Relaxed crystal structures

Ca2PBr (R-3m), relaxed in r2SCAN:
{"group": "R-3m", "cell": {"a": 4.223, "c": 21.047}, "sites": [["Br", "3a", 0, 0, 0], ["P", "3b", 0, 0, 0.5], ["Ca", "6c", 0, 0, 0.2346]]}

Sr2AsCl (R-3m), relaxed in r2SCAN:
{"group": "R-3m", "cell": {"a": 4.513, "c": 21.288}, "sites": [["Cl", "3a", 0, 0, 0], ["As", "3b", 0, 0, 0.5], ["Sr", "6c", 0, 0, 0.2412]]}

Sr2SbBr (R-3m), relaxed in r2SCAN:
{"group": "R-3m", "cell": {"a": 4.801, "c": 22.246}, "sites": [["Br", "3a", 0, 0, 0], ["Sb", "3b", 0, 0, 0.5], ["Sr", "6c", 0, 0, 0.2421]]}

Sr2AsCl (C2/c), relaxed in r2SCAN:
{"group": "C2/c", "cell": {"a": 8.83, "b": 17.667, "c": 7.739, "beta": 124.45}, "sites": [["As", "4e", 0, 0.0582, 0.25], ["As", "4e", 0, 0.3169, 0.25], ["Cl", "4e", 0, 0.5676, 0.25], ["Cl", "4e", 0, 0.8074, 0.25], ["Sr", "8f", 0.7616, 0.0618, 0.7742], ["Sr", "8f", 0.7434, 0.313, 0.773]]}

Sr2AsCl (I41/amd), relaxed in r2SCAN:
{"group": "I4_1/amd", "origin": 1, "cell": {"a": 6.195, "c": 12.902}, "sites": [["As", "4a", 0, 0, 0], ["Cl", "4b", 0, 0, 0.5], ["Sr", "8e", 0, 0, 0.2354]]}
